Relaxed structures: P212121 BaSiO3(001) on Pm-3m BaSnO3(100)

4 cells of BaSiO3(001) on 6 of BaSnO3(100), with [100] along [012]; the film is strained by +4.3% and −4.1% in the plane and +0.5% along its normal. The learned potential PET-MAD placed the film on the substrate, for up to three pairs of terminations. DFT then relaxed up to 6 Å on each side of the interface, with the rest of the substrate held and the rest of the film rigid, and the same atoms of each slab alone.

The interface (54 Ba, 162 O, 24 Si and 30 Sn atoms), relaxed in r2SCAN+rVV10:
270
Lattice="4.1233 8.2465 0 -8.2465 8.2465 0 0 0 50.4" pbc="T T F"
O -2.065 6.183 6.517
O 2.059 6.183 6.517
O -6.188 10.307 6.517
O -2.065 10.307 6.517
O 2.059 10.307 6.517
O -2.065 14.43 6.517
Ba -4.122 4.122 6.641
Ba 0.001 4.122 6.641
Ba -8.245 8.245 6.641
Ba -4.122 8.245 6.641
Ba 0.001 8.245 6.641
Ba -4.122 12.369 6.641
O 0 2.06 8.577
O -2.061 4.122 8.578
O -4.123 6.183 8.577
Sn -2.063 6.183 8.556
O 0 6.183 8.577
Sn 2.061 6.183 8.556
O -6.184 8.245 8.578
O -2.061 8.245 8.578
O 2.062 8.245 8.578
Sn -6.186 10.306 8.556
O -4.123 10.306 8.577
Sn -2.063 10.306 8.556
O 0 10.307 8.577
Sn 2.06 10.306 8.556
O -6.184 12.368 8.578
O -2.061 12.368 8.578
O -4.123 14.43 8.577
Sn -2.063 14.429 8.556
O -2.063 2.062 10.627
O -6.186 6.185 10.627
O -2.063 6.185 10.627
O 2.061 6.185 10.627
O -6.186 10.309 10.627
O -2.063 10.309 10.627
Ba -0.002 4.12 10.656
Ba -4.126 8.244 10.656
Ba -0.002 8.244 10.656
Ba 4.121 8.244 10.656
Ba -4.126 12.367 10.656
Ba -0.003 12.367 10.656
Sn -2.062 2.062 12.69
O 0 2.062 12.69
O -2.062 4.123 12.69
O 2.062 4.123 12.69
Sn -6.185 6.185 12.69
O -4.123 6.185 12.69
Sn -2.062 6.185 12.69
O 0 6.185 12.69
Sn 2.062 6.185 12.69
O -6.185 8.246 12.69
O -2.062 8.246 12.69
O 2.062 8.247 12.69
Sn -6.185 10.308 12.69
O -4.123 10.308 12.69
Sn -2.062 10.308 12.69
O 0 10.308 12.69
O -2.062 12.37 12.69
O -4.123 14.431 12.69
Ba 0 0 14.752
O -2.062 2.062 14.752
Ba -4.123 4.123 14.752
Ba 0 4.123 14.752
O -6.185 6.185 14.752
O -2.062 6.185 14.752
O 2.062 6.185 14.752
Ba -4.123 8.246 14.752
Ba 0 8.246 14.752
O -6.185 10.308 14.752
O -2.062 10.308 14.752
Ba -4.123 12.37 14.752
Sn -2.062 2.062 16.813
O 0 2.062 16.813
O -2.062 4.123 16.813
O 2.062 4.123 16.813
Sn -6.185 6.185 16.813
O -4.123 6.185 16.813
Sn -2.062 6.185 16.813
O 0 6.185 16.813
Sn 2.062 6.185 16.813
O -6.185 8.246 16.813
O -2.062 8.246 16.813
O 2.062 8.247 16.813
Sn -6.185 10.308 16.813
O -4.123 10.308 16.813
Sn -2.062 10.308 16.813
O 0 10.308 16.813
O -2.062 12.37 16.813
O -4.123 14.431 16.813
Ba 0 0 18.875
O -2.062 2.062 18.875
Ba -4.123 4.123 18.875
Ba 0 4.123 18.875
O -6.185 6.185 18.875
O -2.062 6.185 18.875
O 2.062 6.185 18.875
Ba -4.123 8.246 18.875
Ba 0 8.246 18.875
O -6.185 10.308 18.875
O -2.062 10.308 18.875
Ba -4.123 12.37 18.875
Sn -2.059 2.069 20.882
O 0.028 2.089 20.896
O -2.085 4.125 20.892
O -4.127 6.193 20.919
Sn -2.068 6.17 20.939
O -0.005 6.172 20.913
Sn 2.065 6.196 20.933
O 2.069 8.251 20.902
Sn -6.176 10.321 20.948
O -4.129 10.294 20.925
Sn -2.069 10.296 20.943
O -2.074 12.361 20.947
Sn -2.065 14.43 20.944
O -2.062 8.234 20.956
O -6.192 8.257 20.961
O -0.012 10.296 20.971
O -6.155 12.379 20.965
O -4.122 14.441 20.975
O -1.92 2.078 22.858
Ba 0.053 4.16 23.034
O -2.048 6.129 23.024
O -6.097 6.172 23.007
O 1.934 6.226 22.988
Ba -4.156 8.223 23.041
Ba -0.042 8.175 22.992
Ba -8.18 8.302 22.98
O -2.17 10.294 23.019
Ba -0.06 12.418 23.005
O -6.159 10.339 23.094
Ba -4.116 12.333 23.053
O -4.097 14.459 24.642
O 0.017 10.289 24.749
Sn -2.106 2.105 24.786
O -2.083 4.086 24.916
Sn 2.172 6.318 25.009
O -2.189 8.11 24.988
O 2.117 8.357 24.952
O 2.078 4.221 25.149
Sn -2.095 6.079 25.111
O -4.227 6.23 25.096
Sn -1.985 10.18 25.05
Sn -2.149 14.44 25.087
O -0.069 2.153 25.18
O 0.033 6.172 25.245
O -6.148 8.299 25.213
Sn -6.18 10.38 25.193
O -2.081 12.298 25.227
O -4.062 10.204 25.339
O 2.742 6.655 27.046
Ba -3.994 8.073 27.082
O -1.549 9.658 27.104
O -2.539 5.73 27.215
O -2.767 14.5 27.234
O -6.478 10.605 27.291
Ba 0.632 4.923 27.45
Ba -0.947 1.208 27.597
Ba -2.349 11.968 27.806
Si -4.219 14.579 27.955
O 0.851 8.823 28.291
Si -0.709 9.039 28.348
O -1.356 3.685 28.467
Si -2.566 4.727 28.474
O -4.109 10.244 28.601
Si -5.691 10.333 28.676
O -4.54 13.155 28.723
O 0.143 12.181 28.849
O -1.5 7.702 28.885
O -6.206 8.875 29.25
O -4.161 15.635 29.224
O -1.024 10.043 29.653
O -6.135 11.429 29.823
O -2.486 5.599 29.893
O 1.494 5.661 30.065
Si -5.481 12.953 30.102
O -0.367 1.471 30.241
Si -7.538 8.553 30.183
Si -0.169 11.312 30.278
Si -1.968 7.11 30.351
O -3.239 7.861 30.973
Ba 1.505 8.142 31.007
Ba -0.565 3.938 31.104
Ba -5.29 6.305 31.093
O -1.318 12.064 31.105
Ba -3.414 10.445 31.194
O 1.083 10.915 31.183
O -0.808 6.915 31.437
O -4.541 12.892 31.378
O -7.036 8.031 31.589
O 0.606 3.719 33.462
O -4.548 5.781 33.462
O 2.667 7.842 33.462
O -2.487 9.904 33.462
Ba -1.924 7.285 33.832
Ba -7.079 9.347 33.832
Ba 0.137 11.409 33.832
Ba -5.017 13.47 33.832
O -1.779 4.661 34.359
O 0.282 8.784 34.359
O -4.872 10.846 34.359
O -2.81 14.969 34.359
Si -0.235 4.37 34.655
Si -5.389 6.431 34.655
Si 1.826 8.493 34.655
Si -3.328 10.555 34.655
O -1.523 1.67 35.053
O 0.538 5.794 35.053
O -4.616 7.855 35.053
O -2.554 11.979 35.053
O -0.141 3.566 36.11
O -5.295 5.628 36.11
O 1.921 7.69 36.11
O -3.233 9.751 36.11
Si -0.749 2.057 36.479
Si 1.313 6.181 36.479
Si -3.841 8.242 36.479
Si -1.78 12.366 36.479
O 0.574 1.185 36.692
O 2.635 5.308 36.692
O -2.519 7.37 36.692
O -0.457 11.493 36.692
Ba -2.378 4.877 37.364
Ba -0.316 9 37.364
Ba -5.471 11.062 37.364
Ba -3.409 15.185 37.364
O -1.786 2.158 37.688
O 0.276 6.281 37.688
O -4.878 8.342 37.688
O -2.816 12.466 37.688
O -3.355 5.27 39.72
O -1.293 9.393 39.72
O -6.447 11.455 39.72
O -4.386 15.578 39.72
Ba -0.972 1.614 40.124
Ba 1.09 5.737 40.124
Ba -4.064 7.799 40.124
Ba -2.003 11.922 40.124
O -1.075 4.205 40.802
O -6.229 6.267 40.802
O 0.987 8.329 40.802
O -4.167 10.39 40.802
Si -2.635 4.572 40.962
Si -0.573 8.696 40.962
Si -5.727 10.757 40.962
Si -3.665 14.881 40.962
O -1.431 7.31 41.289
O -6.586 9.372 41.289
O 0.63 11.433 41.289
O -4.524 13.495 41.289
O -2.775 5.404 42.398
O -0.713 9.527 42.398
O -5.867 11.589 42.398
O -3.806 15.712 42.398
Si -2.11 6.906 42.779
Si -7.264 8.967 42.779
Si -0.048 11.029 42.779
Si -5.202 13.091 42.779
O -0.328 1.609 43.014
O 1.734 5.732 43.014
O -3.42 7.794 43.014
O -1.358 11.917 43.014
Ba -0.56 4.071 43.584
Ba -5.714 6.133 43.584
Ba 1.501 8.194 43.584
Ba -3.653 10.256 43.584
O -0.97 6.736 43.868
O -6.125 8.797 43.868
O 1.091 10.859 43.868
O -4.063 12.921 43.868

The strained slab of P212121 BaSiO3(001) alone (24 Ba, 72 O and 24 Si atoms), relaxed in r2SCAN+rVV10:
120
Lattice="4.1233 8.2465 0 -8.2465 8.2465 0 0 0 30.24" pbc="T T F"
O 1.597 3.215 6.84
O -3.557 5.276 6.84
O 3.659 7.338 6.84
O -1.495 9.399 6.84
Ba -0.955 1.629 7.161
Ba 1.107 5.753 7.161
Ba -4.047 7.814 7.161
Ba -1.986 11.938 7.161
O -1.109 4.233 7.675
O -6.263 6.295 7.675
O 0.953 8.357 7.675
O -4.201 10.418 7.675
Si -2.659 4.562 7.932
Si -0.597 8.686 7.932
Si -5.751 10.747 7.932
Si -3.689 14.871 7.932
O -1.346 7.231 8.324
O -6.5 9.292 8.324
O 0.716 11.354 8.324
O -4.438 13.415 8.324
O -2.72 5.333 9.428
O -0.658 9.456 9.428
O -5.812 11.518 9.428
O -3.751 15.641 9.428
Si -2.132 6.859 9.742
Si -7.287 8.921 9.742
Si -0.071 10.982 9.742
Si -5.225 13.044 9.742
O -0.364 1.577 9.877
O 1.698 5.701 9.877
O -3.456 7.762 9.877
O -1.395 11.886 9.877
Ba -0.5 4.059 10.613
Ba -5.655 6.121 10.613
Ba 1.561 8.183 10.613
Ba -3.593 10.244 10.613
O -1.111 6.767 10.969
O -6.265 8.829 10.969
O 0.951 10.89 10.969
O -4.203 12.952 10.969
O 0.602 3.724 12.987
O -4.552 5.785 12.987
O 2.664 7.847 12.987
O -2.49 9.908 12.987
Ba -1.928 7.29 13.358
Ba -7.082 9.351 13.358
Ba 0.134 11.413 13.358
Ba -5.02 13.475 13.358
O -1.782 4.665 13.885
O 0.279 8.788 13.885
O -4.875 10.85 13.885
O -2.813 14.973 13.885
Si -0.238 4.374 14.181
Si -5.393 6.436 14.181
Si 1.823 8.498 14.181
Si -3.331 10.559 14.181
O -1.526 1.675 14.578
O 0.535 5.798 14.578
O -4.619 7.86 14.578
O -2.557 11.983 14.578
O -0.144 3.571 15.635
O -5.298 5.632 15.635
O 1.917 7.694 15.635
O -3.237 9.756 15.635
Si -0.752 2.062 16.004
Si 1.309 6.185 16.004
Si -3.845 8.247 16.004
Si -1.783 12.37 16.004
O 0.57 1.189 16.217
O 2.632 5.313 16.217
O -2.522 7.374 16.217
O -0.46 11.497 16.217
Ba -2.381 4.881 16.889
Ba -0.32 9.005 16.889
Ba -5.474 11.066 16.889
Ba -3.412 15.189 16.889
O -1.789 2.162 17.213
O 0.273 6.285 17.213
O -4.881 8.347 17.213
O -2.82 12.47 17.213
O -3.358 5.274 19.245
O -1.296 9.398 19.245
O -6.45 11.459 19.245
O -4.389 15.582 19.245
Ba -0.975 1.618 19.649
Ba 1.086 5.742 19.649
Ba -4.068 7.803 19.649
Ba -2.006 11.926 19.649
O -1.078 4.21 20.328
O -6.232 6.271 20.328
O 0.984 8.333 20.328
O -4.17 10.395 20.328
Si -2.638 4.577 20.488
Si -0.576 8.7 20.488
Si -5.73 10.762 20.488
Si -3.669 14.885 20.488
O -1.435 7.315 20.815
O -6.589 9.376 20.815
O 0.627 11.438 20.815
O -4.527 13.499 20.815
O -2.778 5.408 21.923
O -0.717 9.531 21.923
O -5.871 11.593 21.923
O -3.809 15.716 21.923
Si -2.113 6.91 22.305
Si -7.267 8.972 22.305
Si -0.051 11.033 22.305
Si -5.205 13.095 22.305
O -0.331 1.613 22.54
O 1.731 5.737 22.54
O -3.423 7.798 22.54
O -1.362 11.921 22.54
Ba -0.564 4.076 23.11
Ba -5.718 6.137 23.11
Ba 1.498 8.199 23.11
Ba -3.656 10.261 23.11
O -0.974 6.74 23.393
O -6.128 8.802 23.393
O 1.088 10.864 23.393
O -4.066 12.925 23.393

The interface (54 Ba, 162 O, 24 Si and 30 Sn atoms), relaxed in r2SCAN+rVV10:
270
Lattice="4.1233 8.2465 0 -8.2465 8.2465 0 0 0 51.2" pbc="T T F"
O -0.001 2.059 6.828
O -2.059 4.122 6.828
O -4.124 6.182 6.828
Sn -2.063 6.184 6.847
O -0.001 6.182 6.828
Sn 2.06 6.184 6.847
O -6.182 8.245 6.828
O -2.059 8.245 6.828
O 2.064 8.245 6.828
Sn -6.187 10.307 6.847
O -4.124 10.306 6.828
Sn -2.063 10.307 6.847
O -0.001 10.306 6.828
Sn 2.06 10.307 6.847
O -6.182 12.368 6.828
O -2.059 12.368 6.828
O -4.124 14.429 6.828
Sn -2.063 14.43 6.847
Ba -0.002 4.12 8.819
Ba -4.125 8.243 8.819
Ba -0.002 8.243 8.819
Ba 4.122 8.243 8.819
Ba -4.125 12.366 8.819
Ba -0.002 12.366 8.819
O -2.062 2.061 8.873
O -6.185 6.184 8.873
O -2.062 6.184 8.873
O 2.062 6.184 8.873
O -6.185 10.307 8.873
O -2.062 10.307 8.873
Sn -2.061 2.06 10.935
O 0.001 2.061 10.929
O -2.059 4.122 10.93
Sn -6.184 6.183 10.935
O -4.122 6.184 10.929
Sn -2.061 6.183 10.935
O 0.001 6.185 10.929
Sn 2.062 6.183 10.935
O -6.183 8.245 10.93
O -2.059 8.245 10.93
O 2.064 8.245 10.93
Sn -6.184 10.306 10.935
O -4.122 10.308 10.929
Sn -2.061 10.306 10.935
O 0.001 10.308 10.929
O -6.183 12.368 10.93
O -2.059 12.368 10.93
O -4.122 14.431 10.929
Ba 0 0 12.989
O -2.062 2.062 12.989
Ba -4.123 4.123 12.989
Ba 0 4.123 12.989
O -6.185 6.185 12.989
O -2.062 6.185 12.989
O 2.062 6.185 12.989
Ba -4.123 8.246 12.989
Ba 0 8.246 12.989
O -6.185 10.308 12.989
O -2.062 10.308 12.989
Ba -4.123 12.37 12.989
Sn -2.062 2.062 15.051
O 0 2.062 15.051
O -2.062 4.123 15.051
O 2.062 4.123 15.051
Sn -6.185 6.185 15.051
O -4.123 6.185 15.051
Sn -2.062 6.185 15.051
O 0 6.185 15.051
Sn 2.062 6.185 15.051
O -6.185 8.246 15.051
O -2.062 8.246 15.051
O 2.062 8.247 15.051
Sn -6.185 10.308 15.051
O -4.123 10.308 15.051
Sn -2.062 10.308 15.051
O 0 10.308 15.051
O -2.062 12.37 15.051
O -4.123 14.431 15.051
Ba 0 0 17.113
O -2.062 2.062 17.113
Ba -4.123 4.123 17.113
Ba 0 4.123 17.113
O -6.185 6.185 17.113
O -2.062 6.185 17.113
O 2.062 6.185 17.113
Ba -4.123 8.246 17.113
Ba 0 8.246 17.113
O -6.185 10.308 17.113
O -2.062 10.308 17.113
Ba -4.123 12.37 17.113
Sn -2.062 2.062 19.174
O 0 2.062 19.174
O -2.062 4.123 19.174
O 2.062 4.123 19.174
Sn -6.185 6.185 19.174
O -4.123 6.185 19.174
Sn -2.062 6.185 19.174
O 0 6.185 19.174
Sn 2.062 6.185 19.174
O -6.185 8.246 19.174
O -2.062 8.246 19.174
O 2.062 8.247 19.174
Sn -6.185 10.308 19.174
O -4.123 10.308 19.174
Sn -2.062 10.308 19.174
O 0 10.308 19.174
O -2.062 12.37 19.174
O -4.123 14.431 19.174
Ba 0.02 4.137 21.2
O -2.013 6.204 21.22
O 2.069 6.172 21.243
Ba -8.225 8.238 21.214
Ba -0.006 8.236 21.214
Ba -4.138 8.262 21.22
O -6.138 10.315 21.249
O -2.089 10.289 21.247
O 2.045 10.299 21.207
Ba -4.118 12.376 21.227
Ba -0.02 12.354 21.2
O -2.113 14.444 21.241
O -4.144 6.192 23.112
O 0.033 2.091 23.201
O -2.063 4.101 23.184
O 2.08 8.237 23.192
Sn 2.081 10.273 23.241
O 2.064 4.184 23.299
Sn -6.158 6.161 23.329
Sn -2.113 6.178 23.269
Sn 2.093 6.219 23.342
O -2.081 8.23 23.32
Sn -2.086 10.271 23.345
O -0.013 10.259 23.282
Sn -6.17 10.373 23.343
O -2.048 12.326 23.29
O -4.085 14.451 23.344
O -0.009 6.194 23.351
O -6.17 8.278 23.387
O -4.134 10.31 23.376
Ba -0.171 4.207 25.122
Ba 0.074 12.159 25.14
O -1.955 2.037 25.241
Ba -8.126 8.407 25.209
O -2.265 6.04 25.278
Ba -4.185 8.131 25.292
Ba 0.015 8.164 25.254
Ba -4.079 12.462 25.291
O -5.994 6.087 25.367
O 2.122 6.363 25.417
O -2.062 10.21 25.443
O -6.314 10.537 25.409
O -0.932 7.173 27.713
O -6.935 8.641 27.774
O 0.467 11.028 27.758
O -4.539 13.026 27.848
Ba 1.264 2.977 28.013
Ba -1.96 9.584 28.026
Ba 2.792 7.212 28.088
Ba -4.264 5.33 28.196
O -4.337 7.94 28.275
O -1.127 1.816 28.515
Si -5.853 8.108 28.802
Si 1.46 10.368 28.821
O -2.156 12.041 28.812
O 0.921 5.542 28.855
Si -0.539 6.217 28.912
Si -3.712 12.353 29.021
O -1.657 5.008 29.189
O 0.773 8.912 29.312
O -4.466 10.898 29.332
O -6.389 6.635 29.369
O -2.732 2.927 30.295
O -5.801 8.947 30.254
O -0.616 7.006 30.395
O -3.85 13.138 30.481
Si -2.214 4.456 30.665
Si -0.03 8.532 30.719
Si -5.261 10.447 30.726
Si -3.201 14.664 30.73
O -4.493 15.607 30.754
O -1.354 9.417 30.913
O -6.578 11.324 30.946
O -3.567 5.271 30.971
Ba -0.579 1.56 31.547
Ba 1.505 5.603 31.588
Ba -3.527 7.76 31.596
Ba -1.565 11.879 31.637
O -1.115 4.354 31.826
O 1.001 8.419 31.941
O -4.231 10.316 31.941
O -2.22 14.578 31.987
O 0.603 1.22 33.95
O 2.664 5.343 33.95
O -2.49 7.405 33.95
O -0.428 11.528 33.95
Ba -1.927 4.786 34.321
Ba 0.134 8.91 34.321
Ba -5.02 10.971 34.321
Ba -2.958 15.094 34.321
O -1.782 2.162 34.848
O 0.28 6.285 34.848
O -4.874 8.347 34.848
O -2.813 12.47 34.848
Si -0.238 1.871 35.144
Si 1.824 5.994 35.144
Si -3.33 8.056 35.144
Si -1.269 12.179 35.144
O 0.536 3.295 35.541
O -4.618 5.356 35.541
O 2.597 7.418 35.541
O -2.557 9.479 35.541
O -0.144 1.067 36.598
O 1.918 5.191 36.598
O -3.236 7.252 36.598
O -1.175 11.375 36.598
Si 1.31 3.682 36.968
Si -3.844 5.743 36.968
Si 3.372 7.805 36.968
Si -1.782 9.867 36.968
O -2.522 4.871 37.18
O -0.46 8.994 37.18
O -5.614 11.056 37.18
O -3.552 15.179 37.18
Ba -0.319 6.501 37.852
Ba -5.473 8.563 37.852
Ba 1.742 10.624 37.852
Ba -3.412 12.686 37.852
O 0.273 3.782 38.176
O -4.881 5.843 38.176
O 2.335 7.905 38.176
O -2.819 9.967 38.176
O -1.296 6.894 40.209
O -6.45 8.956 40.209
O 0.766 11.017 40.209
O -4.388 13.079 40.209
Ba 1.087 3.238 40.612
Ba -4.067 5.3 40.612
Ba 3.148 7.361 40.612
Ba -2.006 9.423 40.612
O -1.077 1.706 41.291
O 0.984 5.83 41.291
O -4.17 7.891 41.291
O -2.108 12.014 41.291
Si -0.576 6.197 41.451
Si -5.73 8.258 41.451
Si 1.486 10.32 41.451
Si -3.668 12.382 41.451
O -1.434 4.811 41.778
O -6.588 6.873 41.778
O 0.627 8.934 41.778
O -4.527 10.996 41.778
O -2.778 2.905 42.886
O -0.716 7.028 42.886
O -5.87 9.09 42.886
O -3.809 13.213 42.886
Si -2.112 4.407 43.268
Si -0.051 8.53 43.268
Si -5.205 10.592 43.268
Si -3.143 14.715 43.268
O -3.423 5.295 43.503
O -1.361 9.418 43.503
O -6.515 11.48 43.503
O -4.454 15.603 43.503
Ba -0.563 1.572 44.073
Ba 1.498 5.695 44.073
Ba -3.656 7.757 44.073
Ba -1.594 11.88 44.073
O -0.973 4.237 44.356
O -6.127 6.298 44.356
O 1.088 8.36 44.356
O -4.066 10.422 44.356
